Relaxed structures: InSe on SnSe2

In the stack, the two sheets are strained by up to about 3% to share a cell.

The stack (In24Se50Sn13), relaxed in r2SCAN+rVV10:
87
Lattice="13.8338 0 0 -6.9169 11.9805 0 0 0 25.9954" pbc="T T F"
Se 11.704 0.617 6.993
Se 1.603 1.534 6.995
Se 5.325 2.461 7.005
Se 9.041 3.385 7.002
Se -1.065 4.304 6.998
Se 2.666 5.22 7.003
Se 6.384 6.142 7.005
Se -3.729 7.066 7.007
Se 0 7.986 7.01
Se 3.723 8.904 7.003
Se 7.444 9.826 6.999
Se -2.66 10.752 7.006
Se 1.064 11.676 7.007
Sn 0 -0.001 8.559
Sn 3.726 0.921 8.576
Sn 7.448 1.846 8.579
Sn 11.173 2.768 8.566
Sn 1.068 3.686 8.568
Sn 4.79 4.608 8.581
Sn 8.511 5.53 8.581
Sn -1.595 6.45 8.581
Sn 2.131 7.374 8.582
Sn 5.851 8.293 8.577
Sn -4.259 9.213 8.578
Sn -0.535 10.138 8.586
Sn 3.191 11.061 8.572
Se 9.582 1.248 10.147
Se -0.521 2.15 10.13
Se 5.303 10.454 10.14
Se -4.8 11.351 10.143
Se 5.853 0.304 10.159
Se 3.199 3.054 10.152
Se 6.92 3.997 10.162
Se 10.653 4.925 10.153
Se 0.544 5.831 10.153
Se 4.251 6.756 10.16
Se 7.969 7.681 10.158
Se -2.129 8.6 10.161
Se 1.592 9.53 10.158
Se 6.073 2.169 13.637
Se 2.611 4.172 13.648
Se 9.525 4.158 13.645
Se -0.851 6.161 13.642
Se 6.077 6.159 13.636
Se -4.298 8.158 13.639
Se 2.618 8.153 13.638
Se -0.841 10.154 13.634
Se 2.62 0.18 13.656
Se 9.532 0.159 13.652
Se -0.849 2.166 13.672
Se 6.084 10.15 13.66
In 0.316 0.168 14.942
In 7.221 0.169 14.931
In 3.774 2.175 14.936
In 10.675 2.165 14.94
In 0.31 4.172 14.938
In 7.222 4.163 14.933
In -3.151 6.159 14.932
In 3.774 6.163 14.932
In 7.234 8.15 14.935
In 0.311 8.158 14.928
In 3.769 10.147 14.937
In -3.142 10.152 14.931
In 0.312 0.17 17.725
In 7.226 0.17 17.721
In 3.77 2.169 17.723
In 10.682 2.166 17.724
In 0.31 4.165 17.724
In 7.226 4.163 17.721
In -3.151 6.16 17.721
In 3.771 6.16 17.721
In 0.31 8.157 17.72
In 7.229 8.155 17.722
In -3.147 10.154 17.721
In 3.77 10.152 17.723
Se 2.618 0.17 19.009
Se 9.532 0.168 19.009
Se -0.844 2.167 19.008
Se 6.075 2.166 19.011
Se 2.615 4.164 19.01
Se 9.531 4.164 19.011
Se -0.844 6.161 19.009
Se 6.074 6.16 19.012
Se -4.3 8.157 19.01
Se 2.615 8.156 19.009
Se -0.842 10.153 19.009
Se 6.075 10.152 19.009
